Relaxed structures from a DFT study of an O vacancy near the interface of amorphous SiO2 on amorphous InGaZnO4

They can include metastable forms and reference structures, such as a clean host or a free molecule. Learned potentials proposed many of the starting structures, and made any amorphous part.

A periodic cell (Ga20In20O149Si35Zn20, charge +1, net moment 1 μB), relaxed in r2SCAN:
244
Lattice="11 0 0 0 11 0 0 0 26.3236" pbc="T T T"
Si 9.31 10.113 0.102
O 4.723 10.318 0.087
O 7.617 10.012 0.171
O 9.77 0.579 0.446
O 6.718 1.935 0.431
Zn 0.469 5.815 0.544
O 1.542 7.512 0.511
Zn 8.838 2.169 0.616
O 4.624 3.79 0.591
Ga 6.266 0.196 0.711
O 2.136 2.539 0.717
O 2.066 10.45 0.81
In 5.399 5.837 0.938
O 9.573 6.049 1
O 6.664 7.49 1.152
O 9.995 9.068 1.167
In 8.653 7.584 1.922
Ga 0.894 8.777 1.878
Zn 3.004 3.92 1.955
O 9.065 3.314 2.146
In 1.88 1.05 2.178
O 1.092 4.799 2.175
O 6.029 10.853 2.476
Zn 4.58 9.449 2.627
O 4.288 5.475 2.69
Ga 10.701 3.694 2.837
O 2.664 8.511 2.82
O 10.933 7.55 3.103
O 5.988 2.943 3.154
O 0.692 10.301 3.155
O 0.48 2.109 3.336
O 3.487 10.983 3.326
O 3.151 2.576 3.412
Zn 7.848 2.617 3.431
Zn 3.643 7.061 3.726
O 8.151 8.603 3.665
Ga 5.558 4.604 3.789
Zn 0.825 5.989 3.844
Zn 7.434 10.37 3.775
O 7.016 5.734 3.897
In 5.02 1.289 3.974
O 8.546 0.937 4.136
Ga 2.228 9.888 4.134
O 5.097 8.318 4.2
O 10.365 4.646 4.459
In 10.615 0.672 4.599
Zn 6.822 7.512 4.805
In 9.955 8.263 4.811
O 2.396 6.223 4.962
Ga 2.492 2.242 5.113
O 6.226 10.994 5.233
O 1.688 0.594 5.406
In 8.416 5.046 5.356
O 7.32 3.261 5.541
O 4.778 4.668 5.465
O 2.574 9.086 5.715
O 10.157 10.018 5.796
O 4.18 1.916 5.89
O 8.606 7.043 5.909
Zn 5.055 9.466 5.851
In 7.935 1.279 6.242
O 10.113 1.948 6.239
O 1.831 3.617 6.188
Zn 10.859 3.747 6.242
Ga 3.121 4.975 6.243
O 0.202 7.175 6.189
Ga 1.948 7.567 6.523
Ga 5.675 3.582 6.721
O 6.181 8.05 6.808
O 9.474 4.849 7.292
In 2.002 10.565 7.264
O 3.155 6.429 7.42
O 6.161 1.896 7.482
Ga 9.974 6.725 7.522
O 4.24 10.233 7.472
Ga 4.516 1.066 7.618
O 6.57 4.99 7.666
Zn 9.884 10.006 7.708
Zn 5.293 6.583 7.821
O 7.889 10.694 7.773
O 4.009 3.961 7.913
Ga 7.433 8.835 7.905
Zn 10.46 1.773 8.239
O 2.784 1.312 8.348
O 9.168 8.245 8.327
O 1.722 8.662 8.256
O 8.573 2.264 8.358
O 0.309 0.043 8.451
Ga 7.981 4.055 8.54
Ga 2.481 3.112 8.574
O 0.645 3.315 8.771
O 0.349 6.252 8.835
Ga 7.042 1.223 9.117
In 2.304 6.952 9.442
O 4.448 7.601 9.351
In 4.759 9.648 9.544
O 5.152 0.712 9.574
O 6.768 8.882 9.645
Ga 10.8 4.711 9.652
O 6.703 3.161 9.8
O 8.956 4.883 9.913
Zn 1.008 9.607 9.944
Zn 5.014 4.102 10.008
O 3.25 3.145 10.372
O 7.767 0.537 10.704
O 2.974 10.083 10.734
O 3.465 5.737 10.818
In 8.391 9.453 10.803
O 10.358 10.126 10.827
In 3.233 1.13 10.866
O 6.236 5.696 10.865
Ga 4.914 6.9 11.031
O 1.459 8.003 11.186
O 9.821 2.382 11.331
Ga 8.004 5.658 11.345
O 0.51 4.931 11.363
In 7.763 2.507 11.504
Zn 2.384 4.344 11.65
Ga 10.591 0.76 11.658
O 8.959 7.177 11.752
O 1.315 1.373 11.855
O 4.776 8.349 12.151
In 0.099 6.893 12.295
O 5.915 2.525 12.476
Zn 10.345 3.807 12.582
O 8.144 4.312 12.624
In 2.738 8.941 12.725
O 7.602 9.4 12.738
O 3.674 1.196 12.984
O 9.958 0.043 13.349
O 5.964 0.075 13.547
Si 5.17 1.506 13.543
Ga 5.791 9.183 13.521
Zn 7.942 0.152 13.567
O 2.477 4.2 13.589
O 2.106 6.907 13.596
Zn 8.549 7.934 13.607
O 10.434 5.48 13.734
O 10.455 8.386 13.694
O 1.391 10.228 13.828
In 1.781 1.542 13.917
O 10.899 2.641 14.106
Si 10.83 9.889 14.14
O 8.248 1.979 14.191
In 6.788 3.634 14.273
Si 2.541 5.585 14.329
O 4.086 9.254 14.497
O 6.756 8.012 14.648
O 5.299 2.326 14.905
O 6.201 5.438 14.902
Si 9.586 2.451 15.019
Si 9.806 5.398 15.203
O 8.63 6.521 15.381
O 9.066 3.96 15.483
Si 6.966 6.674 15.541
O 3.227 5.706 15.74
O 10.334 10.01 15.688
O 2.171 1.843 15.855
Si 4.124 9.647 16.089
O 0.064 5.555 16.197
O 9.874 1.522 16.295
O 5.414 10.602 16.281
O 7.934 10.81 16.54
O 2.795 10.393 16.612
Si 9.538 10.983 16.704
O 4.391 8.347 16.997
Si 2.496 0.926 17.118
O 4.428 3.771 17.099
O 6.609 6.909 17.091
Si 3.501 5.064 17.235
Si 6.526 0.203 17.27
O 6.337 1.806 17.439
Si 0.516 5.424 17.742
O 2.01 4.785 17.808
Si 5.285 7.369 17.913
O 3.792 1.412 17.978
Si 4.964 2.514 17.967
O 1.278 0.948 18.178
O 4.307 6.104 18.166
O 9.995 10.687 18.212
O 0.525 6.942 18.299
O 10.466 4.5 18.538
O 6.454 10.542 18.744
Si 10.969 0.679 19.061
O 10.077 2.006 19.316
O 5.824 8.05 19.281
O 5.316 3.058 19.453
O 2.558 8.077 19.585
Si 1.108 7.37 19.737
Si 10.294 3.515 19.817
Si 5.869 9.574 19.891
O 4.323 9.893 20.272
O 0.382 0.03 20.466
O 3.111 4.05 20.456
O 0.133 8.407 20.496
O 1.28 6.021 20.596
O 0.639 3.503 20.699
Si 4.684 3.826 20.71
O 9.052 4.035 20.726
Si 3.319 8.771 20.847
O 5.319 5.307 20.902
Si 1.747 4.575 21.119
Si 0.624 9.71 21.348
O 6.692 9.748 21.258
O 4.059 7.601 21.696
O 2.188 9.508 21.734
O 4.898 2.97 22.058
Si 5.035 6.374 22.086
Si 8.776 3.94 22.318
O 6.481 6.964 22.447
O 7.479 3.034 22.591
O 1.901 4.719 22.711
O 10.82 9.836 22.717
O 8.907 8.039 22.85
Si 6.731 10.349 22.783
O 6.04 0.809 22.878
Si 6.053 2.404 23.034
O 10.126 3.395 23.014
O 8.533 5.405 23.024
O 8.314 10.601 23.08
Si 7.862 6.881 23.239
O 4.37 5.55 23.34
Si 9.425 9.484 23.409
O 6.072 9.355 23.849
Si 2.914 5.064 23.908
O 5.708 2.85 24.553
Si 10.554 3.436 24.582
O 2.364 6.358 24.73
O 0.725 2.349 24.811
O 2.961 3.703 24.795
O 7.599 6.934 24.847
O 9.687 9.454 24.993
O 2.977 0.933 25.13
O 2.821 9.103 25.072
O 10.899 4.93 25.161
O 9.121 3.179 25.339
Si 2.23 2.378 25.426
In 8.702 5.271 25.665
Si 2.75 7.595 25.709
In 6.202 8.462 25.652
Si 3.129 10.488 25.9
Si 5.92 3.235 26.109
O 4.303 7.31 26.195
O 6.848 4.578 26.291

A periodic cell (Ga20In20O149Si35Zn20, charge +1, net moment 1 μB), relaxed in r2SCAN:
244
Lattice="11 0 0 0 11 0 0 0 26.3236" pbc="T T T"
Si 9.318 10.102 0.112
O 4.728 10.293 0.101
O 7.624 9.994 0.177
O 6.722 1.917 0.43
O 9.771 0.564 0.482
O 1.545 7.489 0.516
Zn 8.835 2.157 0.629
O 4.637 3.774 0.595
Zn 0.461 5.795 0.569
Ga 6.274 0.178 0.712
O 2.145 2.521 0.724
O 2.064 10.432 0.803
In 5.411 5.82 0.931
O 9.557 6.024 1.007
O 6.662 7.482 1.162
O 10.002 9.046 1.169
In 8.652 7.576 1.916
Ga 0.901 8.755 1.879
Zn 3.004 3.905 1.952
In 1.864 1.027 2.173
O 9.058 3.259 2.192
O 1.077 4.768 2.198
O 6.036 10.838 2.477
Zn 4.58 9.432 2.618
O 4.294 5.455 2.68
O 2.671 8.493 2.818
Ga 10.695 3.659 2.865
O 10.94 7.515 3.095
O 0.7 10.287 3.139
O 6.002 2.912 3.163
O 3.483 10.966 3.3
O 0.487 2.082 3.37
O 3.156 2.567 3.407
Zn 7.852 2.546 3.476
Zn 3.649 7.042 3.717
O 8.169 8.594 3.674
Ga 5.551 4.573 3.782
Zn 7.396 10.336 3.812
O 7.012 5.699 3.897
Zn 0.81 5.953 3.879
In 5.004 1.268 3.96
Ga 2.229 9.877 4.132
O 8.553 0.868 4.205
O 5.111 8.294 4.184
O 10.349 4.596 4.489
In 10.63 0.637 4.635
Zn 6.821 7.483 4.803
In 9.969 8.223 4.806
O 2.409 6.202 4.949
Ga 2.496 2.247 5.108
O 6.163 10.97 5.234
O 1.733 0.583 5.386
In 8.398 5.011 5.356
O 4.768 4.659 5.454
O 7.299 3.217 5.567
O 2.626 9.058 5.696
O 10.503 9.902 5.802
O 4.203 1.949 5.88
O 8.599 7.019 5.88
Zn 5.018 9.422 5.865
O 0.212 7.064 6.145
O 1.813 3.612 6.177
In 7.915 1.256 6.302
O 10.108 1.887 6.291
Zn 10.839 3.691 6.293
Ga 3.116 4.967 6.25
Ga 1.938 7.553 6.5
Ga 5.625 3.542 6.708
O 6.169 8.003 6.798
In 1.945 10.525 7.24
O 9.43 4.818 7.284
O 3.166 6.436 7.407
O 6.111 1.851 7.519
Ga 10 6.667 7.513
O 4.227 10.2 7.501
O 8.039 10.537 7.535
Ga 4.455 1.031 7.593
O 6.52 4.959 7.662
Zn 9.936 9.908 7.663
Zn 5.265 6.585 7.845
O 3.958 3.944 7.892
Ga 7.463 8.783 7.858
O 2.719 1.295 8.239
O 1.652 8.627 8.2
Zn 10.378 1.707 8.316
O 9.187 8.157 8.31
O 8.49 2.257 8.376
O 0.286 0.001 8.478
Ga 2.426 3.071 8.546
Ga 7.95 4.073 8.544
O 0.584 3.275 8.756
O 0.383 6.165 8.781
Ga 6.853 1.403 9.233
In 2.283 6.965 9.417
O 4.428 7.624 9.37
O 5.038 0.746 9.617
O 6.791 8.972 9.584
In 4.748 9.66 9.596
Ga 10.784 4.684 9.672
O 6.639 3.231 9.854
O 8.94 4.875 9.911
Zn 4.926 4.168 9.983
Zn 0.965 9.633 9.977
O 3.188 3.107 10.325
O 7.676 0.599 10.672
O 3.487 5.673 10.71
O 2.903 10.104 10.713
O 6.251 5.785 10.805
In 8.371 9.555 10.798
In 3.188 1.13 10.944
O 10.337 10.218 10.881
Ga 4.873 6.9 11.067
O 1.419 7.99 11.125
Ga 7.998 5.706 11.337
O 9.8 2.393 11.377
O 0.487 4.935 11.367
In 7.756 2.533 11.575
Zn 2.353 4.335 11.602
O 8.982 7.202 11.722
Ga 10.624 0.807 11.8
O 1.316 1.501 11.941
O 4.762 8.45 12.062
In 0.141 6.891 12.375
O 5.9 2.534 12.501
Zn 10.297 3.859 12.607
O 8.081 4.364 12.628
In 2.706 8.899 12.746
O 7.594 9.446 12.722
O 3.671 1.207 13.028
O 9.947 0.057 13.429
O 2.479 4.144 13.529
O 2.146 6.862 13.482
Ga 5.774 9.197 13.498
O 5.966 0.085 13.582
Si 5.172 1.511 13.569
Zn 8.532 7.935 13.555
Zn 7.944 0.138 13.685
O 10.331 5.506 13.74
O 10.414 8.391 13.72
O 1.387 10.163 13.768
In 1.888 1.985 13.951
O 10.856 2.7 14.124
Si 2.993 5.602 14.078
O 8.228 2.011 14.189
Si 10.855 9.883 14.168
In 6.76 3.665 14.315
O 6.732 7.938 14.522
O 4.098 9.229 14.492
O 5.279 2.337 14.928
Si 9.555 2.485 15.043
O 6.198 5.403 15.092
Si 9.767 5.428 15.236
O 8.609 6.562 15.436
O 9.017 3.984 15.508
Si 6.958 6.709 15.565
O 3.249 5.671 15.662
O 10.389 10.021 15.728
O 2.143 1.975 15.925
Si 4.097 9.673 16.073
O 0.008 5.58 16.225
O 9.847 1.538 16.302
O 5.425 10.578 16.275
O 2.782 10.483 16.521
O 7.941 10.799 16.511
Si 9.549 10.989 16.709
O 4.277 8.407 17.048
Si 2.487 0.98 17.119
O 4.438 3.761 17.094
O 6.584 7.118 17.071
Si 3.514 5.069 17.151
Si 6.533 0.185 17.264
O 6.34 1.788 17.438
Si 0.54 5.44 17.732
O 2.03 4.802 17.767
Si 5.226 7.425 17.905
O 3.796 1.412 17.993
Si 4.971 2.515 17.964
O 4.325 6.103 18.101
O 1.274 0.939 18.186
O 9.969 10.712 18.231
O 0.568 6.953 18.311
O 10.505 4.522 18.565
O 6.466 10.522 18.739
Si 10.964 0.689 19.071
O 10.085 2.024 19.332
O 5.754 8.059 19.307
O 5.341 3.061 19.449
O 2.594 8.089 19.617
Si 1.146 7.37 19.749
Si 10.312 3.533 19.828
Si 5.865 9.581 19.901
O 4.335 9.933 20.323
O 3.117 4.018 20.45
O 0.376 0.032 20.474
O 0.162 8.402 20.51
O 1.321 6.023 20.612
O 0.644 3.505 20.729
Si 4.693 3.828 20.698
O 9.069 4.056 20.744
O 5.294 5.324 20.897
Si 3.337 8.795 20.881
Si 1.768 4.567 21.122
O 6.712 9.742 21.259
Si 0.633 9.714 21.354
O 4.071 7.627 21.745
O 2.195 9.529 21.757
O 4.922 2.981 22.054
Si 5.038 6.381 22.093
Si 8.793 3.938 22.331
O 6.498 6.947 22.444
O 7.499 3.027 22.602
O 1.93 4.702 22.715
O 10.823 9.837 22.723
Si 6.736 10.344 22.783
O 6.048 0.806 22.875
O 8.918 8.032 22.868
Si 6.067 2.402 23.027
O 10.138 3.388 23.034
O 8.546 5.394 23.068
O 8.316 10.595 23.097
Si 7.869 6.877 23.249
O 4.392 5.549 23.357
Si 9.434 9.482 23.417
Si 2.936 5.049 23.913
O 6.071 9.353 23.852
O 5.719 2.841 24.552
Si 10.568 3.42 24.598
O 2.375 6.335 24.741
O 0.739 2.332 24.822
O 2.978 3.687 24.805
O 7.595 6.933 24.858
O 9.703 9.457 25.001
O 2.994 0.917 25.138
O 2.829 9.082 25.077
O 10.911 4.914 25.18
Si 2.246 2.363 25.43
O 9.137 3.162 25.359
In 8.71 5.26 25.647
Si 2.754 7.574 25.715
In 6.199 8.453 25.651
Si 3.135 10.468 25.901
Si 5.93 3.22 26.106
O 4.308 7.297 26.208
O 6.862 4.561 26.295

A periodic cell (Ga20In20O149Si35Zn20, charge +1, net moment 1 μB), relaxed in r2SCAN:
244
Lattice="11 0 0 0 11 0 0 0 26.3236" pbc="T T T"
O 6.876 4.559 0.006
Si 9.32 10.102 0.113
O 4.733 10.3 0.107
O 7.627 9.988 0.185
O 6.719 1.913 0.418
O 9.766 0.571 0.463
O 1.558 7.488 0.526
Zn 8.841 2.17 0.623
O 4.636 3.776 0.582
Zn 0.46 5.8 0.577
Ga 6.282 0.176 0.724
O 2.152 2.518 0.733
O 2.074 10.428 0.82
In 5.416 5.822 0.93
O 9.558 6.041 1.005
O 6.657 7.492 1.171
O 10.012 9.059 1.18
In 8.653 7.591 1.917
Ga 0.93 8.763 1.886
Zn 3.02 3.902 1.957
In 1.895 1.025 2.197
O 9.081 3.252 2.2
O 1.089 4.764 2.2
O 6.068 10.824 2.495
O 4.324 5.447 2.688
Zn 4.621 9.418 2.66
O 2.721 8.491 2.83
Ga 10.716 3.65 2.88
O 10.978 7.521 3.101
O 6.031 2.899 3.167
O 0.741 10.284 3.156
O 3.517 10.964 3.326
O 0.507 2.074 3.382
O 3.182 2.575 3.43
Zn 7.886 2.535 3.494
Zn 3.687 7.034 3.736
O 8.191 8.587 3.689
Ga 5.584 4.564 3.787
Zn 7.429 10.333 3.845
O 7.049 5.679 3.924
Zn 0.838 5.952 3.878
In 5.049 1.254 3.977
O 8.587 0.859 4.234
O 5.152 8.274 4.235
Ga 2.264 9.862 4.15
O 10.389 4.582 4.514
In 10.665 0.638 4.666
Zn 6.858 7.46 4.846
In 9.99 8.216 4.811
O 2.438 6.191 4.947
Ga 2.563 2.253 5.14
O 6.192 10.956 5.268
O 1.78 0.6 5.405
In 8.427 4.993 5.399
O 4.804 4.655 5.463
O 7.332 3.189 5.559
O 2.658 9.041 5.719
O 10.598 9.879 5.801
O 4.279 1.963 5.901
O 8.617 7.008 5.89
Zn 5.057 9.387 5.912
O 0.209 7.048 6.151
In 7.941 1.265 6.342
O 10.13 1.905 6.311
O 1.897 3.59 6.28
Zn 10.893 3.7 6.318
Ga 3.174 5.01 6.267
Ga 1.919 7.553 6.524
Ga 5.678 3.538 6.705
O 6.237 8.01 6.893
In 2.003 10.534 7.244
O 9.484 4.813 7.317
O 2.984 6.37 7.476
Ga 10.014 6.67 7.539
O 4.266 10.236 7.507
O 8.181 10.552 7.499
Ga 4.525 1.062 7.622
O 6.178 1.88 7.603
O 6.661 4.924 7.617
Zn 10.046 9.873 7.671
O 4.053 3.929 7.92
Ga 7.53 8.873 7.874
O 2.772 1.306 8.245
Zn 5.749 6.603 8.204
O 1.632 8.659 8.216
Zn 10.393 1.699 8.318
O 9.213 8.166 8.328
Ga 2.419 3.088 8.44
O 0.349 0.036 8.475
O 8.523 2.246 8.467
Ga 8.015 4.055 8.602
O 0.586 3.288 8.735
O 0.355 6.22 8.857
O 4.379 7.701 9.326
Ga 6.876 1.504 9.412
In 2.298 6.976 9.418
O 6.802 9.136 9.575
In 4.741 9.716 9.582
O 5.061 0.794 9.662
Ga 10.818 4.683 9.683
Zn 4.874 4.093 9.839
O 6.662 3.34 9.938
O 8.99 4.881 9.967
Zn 0.96 9.656 9.967
O 6.431 6.223 10.25
O 3.126 3.119 10.27
O 3.67 5.645 10.714
O 2.897 10.118 10.709
O 10.29 10.27 10.793
O 7.707 0.721 10.878
In 3.145 1.159 10.9
In 8.331 9.62 10.879
Ga 4.945 6.976 10.974
O 1.444 8.008 11.143
Ga 7.953 5.833 11.216
O 0.636 4.966 11.329
O 9.774 2.547 11.433
Zn 2.497 4.357 11.61
Ga 10.498 0.869 11.714
O 8.999 7.268 11.685
O 1.238 1.468 11.894
In 7.732 2.712 11.856
O 4.784 8.438 12.075
O 5.675 2.462 12.338
In 0.119 6.881 12.303
Zn 10.777 3.747 12.629
O 7.428 4.701 12.574
In 2.728 8.939 12.72
O 7.585 9.415 12.818
O 3.598 1.001 12.989
O 9.917 0.013 13.34
O 2.255 6.849 13.44
Si 5.079 1.467 13.514
O 2.417 4.141 13.526
Ga 5.771 9.167 13.549
O 5.934 0.082 13.638
Zn 7.903 0.188 13.649
O 10.299 5.435 13.623
Zn 8.528 7.856 13.568
O 10.456 8.358 13.688
O 1.359 10.21 13.804
In 5.734 4.193 13.885
In 1.761 1.492 13.975
O 8.222 2.067 13.972
O 10.888 2.572 14.148
Si 2.91 5.552 14.119
Si 10.798 9.87 14.13
O 6.622 7.731 14.433
O 4.058 9.197 14.498
O 5.062 2.434 14.782
Si 9.468 2.495 14.948
Si 9.782 5.4 15.158
O 8.645 6.58 15.339
O 9.107 3.98 15.493
O 6.295 5.256 15.488
Si 6.993 6.664 15.614
O 3.306 5.685 15.653
O 10.307 10.007 15.677
O 2.135 1.85 15.898
O 0.042 5.641 16.134
Si 4.053 9.613 16.093
O 9.682 1.51 16.206
O 5.351 10.553 16.278
O 7.858 10.727 16.484
O 2.726 10.386 16.573
Si 9.458 10.977 16.658
O 4.281 8.342 17.045
Si 2.457 0.906 17.14
O 4.33 3.698 17.086
O 6.693 7.266 17.081
Si 3.541 5.079 17.163
Si 6.475 0.159 17.25
O 6.275 1.76 17.388
O 2.037 4.913 17.748
Si 0.519 5.483 17.667
Si 5.299 7.424 17.904
O 3.762 1.354 18.007
Si 4.923 2.479 17.952
O 4.456 6.056 18.071
O 1.233 0.908 18.191
O 9.906 10.725 18.178
O 0.491 6.979 18.288
O 10.512 4.52 18.49
O 6.428 10.523 18.737
Si 10.898 0.683 19.043
O 10.05 2.04 19.286
O 5.76 8.054 19.327
O 5.309 3.047 19.425
O 2.548 8.074 19.586
Si 1.092 7.368 19.726
Si 10.308 3.549 19.771
Si 5.842 9.583 19.908
O 4.302 9.916 20.301
O 3.111 4.044 20.442
O 0.276 0.02 20.455
O 0.114 8.394 20.5
O 1.274 6.018 20.584
O 0.643 3.498 20.672
Si 4.688 3.829 20.681
O 9.087 4.085 20.712
Si 3.295 8.781 20.848
O 5.301 5.32 20.88
Si 1.746 4.572 21.1
Si 0.585 9.711 21.334
O 6.681 9.768 21.267
O 4.03 7.612 21.712
O 2.154 9.536 21.71
O 4.925 2.982 22.036
Si 5.014 6.379 22.07
Si 8.798 3.952 22.298
O 6.464 6.962 22.442
O 7.51 3.024 22.553
O 1.899 4.706 22.698
O 10.805 9.826 22.721
Si 6.721 10.357 22.795
O 6.043 0.822 22.901
O 8.888 8.034 22.867
Si 6.077 2.421 23.014
O 10.139 3.41 23.019
O 8.522 5.4 23.038
O 8.303 10.596 23.106
Si 7.84 6.876 23.239
O 4.364 5.543 23.327
Si 9.416 9.477 23.421
Si 2.912 5.048 23.896
O 6.056 9.361 23.859
O 5.748 2.891 24.534
Si 10.559 3.43 24.588
O 2.366 6.337 24.735
O 0.727 2.34 24.831
O 2.961 3.687 24.792
O 7.57 6.92 24.851
O 9.694 9.442 25.005
O 2.983 0.917 25.146
O 2.833 9.083 25.085
O 10.903 4.922 25.181
O 9.125 3.171 25.345
Si 2.236 2.365 25.436
In 8.708 5.27 25.648
Si 2.757 7.57 25.712
In 6.195 8.457 25.654
Si 3.139 10.469 25.912
Si 5.938 3.226 26.102
O 4.313 7.287 26.195

A periodic cell (Ga20In20O149Si35Zn20, charge +2), relaxed in r2SCAN:
244
Lattice="11 0 0 0 11 0 0 0 26.3236" pbc="T T T"
Si 9.304 10.109 0.124
O 7.611 9.989 0.202
O 4.714 10.271 0.164
O 6.746 1.921 0.413
O 9.762 0.558 0.538
O 1.561 7.487 0.499
O 4.677 3.749 0.634
Zn 0.47 5.806 0.574
Ga 6.277 0.192 0.713
Zn 8.834 2.156 0.67
O 2.167 2.52 0.767
O 2.03 10.42 0.799
In 5.426 5.803 0.875
O 9.559 6.007 1.023
O 6.67 7.463 1.143
O 10.01 9.033 1.146
Ga 0.911 8.778 1.838
In 8.653 7.575 1.903
Zn 3.031 3.919 1.956
In 1.854 1.028 2.177
O 9.082 3.264 2.226
O 1.099 4.781 2.202
Zn 4.581 9.468 2.545
O 6.05 10.884 2.485
O 4.325 5.478 2.655
O 2.677 8.512 2.784
Ga 10.721 3.677 2.875
O 10.962 7.539 3.082
O 0.701 10.304 3.141
O 6.039 2.938 3.178
O 3.484 10.993 3.274
O 0.535 2.119 3.42
O 3.196 2.605 3.42
Zn 7.878 2.562 3.508
Zn 3.676 7.069 3.662
O 8.192 8.617 3.663
Ga 5.579 4.607 3.757
Zn 0.835 5.982 3.849
Zn 7.404 10.357 3.803
In 5.01 1.297 3.938
O 7.043 5.731 3.892
O 5.124 8.336 4.127
Ga 2.248 9.877 4.098
O 8.58 0.871 4.221
O 10.38 4.624 4.499
In 10.654 0.648 4.643
Zn 6.828 7.519 4.755
In 9.998 8.25 4.788
O 2.439 6.226 4.915
Ga 2.501 2.273 5.091
O 6.172 0.005 5.227
In 8.428 5.054 5.344
O 1.761 0.607 5.383
O 4.804 4.7 5.44
O 7.344 3.249 5.575
O 2.663 9.078 5.666
Zn 5.019 9.452 5.809
O 10.566 9.906 5.814
O 4.217 1.992 5.873
O 8.634 7.059 5.895
O 0.244 7.08 6.136
O 1.849 3.626 6.216
Ga 3.141 4.991 6.2
In 7.937 1.27 6.295
O 10.138 1.898 6.303
Zn 10.857 3.704 6.278
Ga 1.971 7.573 6.457
Ga 5.654 3.562 6.677
O 6.181 8.027 6.737
In 1.959 10.546 7.207
O 9.46 4.847 7.283
O 3.191 6.445 7.372
O 6.131 1.874 7.495
Ga 10.027 6.699 7.497
O 4.24 10.228 7.461
O 8.071 10.54 7.515
Ga 4.469 1.059 7.552
O 6.546 4.984 7.643
Zn 9.964 9.925 7.658
Zn 5.293 6.592 7.76
Ga 7.491 8.78 7.792
O 4.008 3.963 7.9
O 2.741 1.313 8.249
O 1.703 8.645 8.166
Zn 10.394 1.728 8.324
O 9.206 8.175 8.322
O 8.501 2.273 8.366
O 0.314 0.02 8.482
Ga 2.435 3.104 8.487
Ga 7.978 4.095 8.503
O 0.599 3.301 8.742
O 0.411 6.207 8.8
Ga 6.85 1.445 9.208
O 4.487 7.618 9.314
In 2.349 6.977 9.365
O 6.791 8.971 9.519
In 4.761 9.674 9.519
O 5.057 0.765 9.582
Ga 10.805 4.707 9.642
O 6.655 3.266 9.84
Zn 4.914 4.158 9.903
O 8.965 4.863 9.892
Zn 1.011 9.641 9.911
O 3.16 3.148 10.301
O 7.671 0.627 10.643
O 3.548 5.694 10.694
In 8.354 9.618 10.693
O 2.958 10.103 10.672
In 3.191 1.145 10.837
O 10.346 10.128 10.841
O 6.316 5.766 10.905
Ga 4.956 6.912 10.998
O 1.488 8.023 11.056
O 9.852 2.313 11.255
Ga 8.067 5.657 11.348
O 0.457 4.961 11.381
In 7.827 2.562 11.52
Zn 2.419 4.399 11.612
Ga 10.642 0.727 11.729
O 9.063 7.119 11.777
O 1.332 1.396 11.88
O 4.773 8.397 12.054
In 0.14 6.966 12.223
O 6.004 2.603 12.497
Zn 10.396 3.744 12.511
O 8.362 4.341 12.645
O 7.598 9.426 12.621
In 2.727 8.894 12.701
O 3.724 1.29 12.915
O 9.945 0.017 13.369
O 2.057 6.813 13.368
Ga 5.79 9.217 13.434
O 5.998 0.111 13.475
Si 5.213 1.546 13.5
O 2.251 4.096 13.494
Zn 8.559 7.992 13.517
Zn 7.958 0.136 13.614
O 10.46 8.36 13.695
O 1.395 10.161 13.753
In 1.901 1.863 13.88
O 10.869 2.629 14.033
Si 10.858 9.867 14.143
O 8.251 2 14.196
O 0.067 5.464 14.161
In 6.81 3.637 14.311
Si 1.852 5.479 14.265
O 4.097 9.315 14.39
O 6.777 8.054 14.555
O 6.2 5.471 14.747
O 5.293 2.334 14.883
Si 9.605 2.451 15.008
O 8.644 6.482 15.14
Si 9.883 5.433 15.333
Si 6.972 6.69 15.409
O 9.147 3.981 15.458
O 2.653 5.558 15.66
O 10.33 9.998 15.683
O 2.084 1.902 15.861
Si 4.118 9.71 15.988
O 5.407 10.662 16.192
O 9.904 1.522 16.274
O 2.782 10.441 16.506
O 7.917 10.88 16.494
O 10.773 5.769 16.575
Si 9.53 10.986 16.689
O 4.392 8.391 16.852
O 4.231 3.78 16.99
O 6.591 6.897 16.959
Si 2.449 0.942 17.084
Si 3.26 5.062 17.112
Si 6.49 0.258 17.221
O 6.264 1.861 17.389
Si 5.233 7.362 17.757
O 3.745 1.425 17.945
Si 4.87 2.579 17.884
O 1.885 4.803 17.948
O 4.185 6.139 17.9
Si 0.406 5.468 18.008
O 1.239 0.898 18.149
O 9.952 10.666 18.2
O 0.452 6.962 18.597
O 10.385 4.478 18.741
O 6.411 10.551 18.676
Si 10.954 0.62 19.064
O 5.759 8.037 19.142
O 5.261 3.175 19.341
O 10.06 1.936 19.37
O 2.564 8.007 19.777
Si 5.843 9.544 19.805
Si 10.252 3.42 19.947
Si 1.12 7.318 20.002
O 4.317 9.887 20.243
O 0.406 10.948 20.443
O 3.066 3.935 20.498
Si 4.66 3.853 20.664
O 0.603 3.399 20.816
O 8.996 3.911 20.85
O 1.287 5.934 20.797
O 0.181 8.346 20.802
O 5.189 5.379 20.852
Si 3.355 8.806 20.95
Si 1.734 4.451 21.219
O 6.678 9.674 21.183
Si 0.677 9.742 21.466
O 4.142 7.693 21.837
O 2.254 9.601 21.831
O 5.004 2.999 21.987
Si 5.047 6.383 22.111
Si 8.79 3.885 22.445
O 6.545 6.866 22.436
Si 6.718 10.304 22.703
O 6.018 0.766 22.779
O 7.509 2.994 22.798
O 1.938 4.542 22.808
O 10.845 9.956 22.81
O 8.956 8.036 22.861
Si 6.044 2.351 23.029
O 8.297 10.58 23
O 10.159 3.353 23.102
O 8.597 5.38 23.127
Si 7.914 6.873 23.254
O 4.396 5.521 23.354
Si 9.427 9.511 23.404
O 6.085 9.333 23.815
Si 2.951 5.027 23.946
O 5.603 2.713 24.555
Si 10.613 3.416 24.656
O 2.379 6.353 24.698
O 0.782 2.327 24.867
O 3.016 3.716 24.909
O 7.635 6.963 24.861
O 9.639 9.495 24.995
O 2.841 9.09 25.073
O 3.028 0.922 25.181
O 10.953 4.922 25.201
O 9.19 3.17 25.431
Si 2.283 2.368 25.475
In 8.727 5.263 25.643
In 6.221 8.453 25.628
Si 2.764 7.573 25.691
Si 3.131 10.461 25.92
Si 5.918 3.191 26.067
O 6.831 4.556 26.145
O 4.321 7.288 26.173
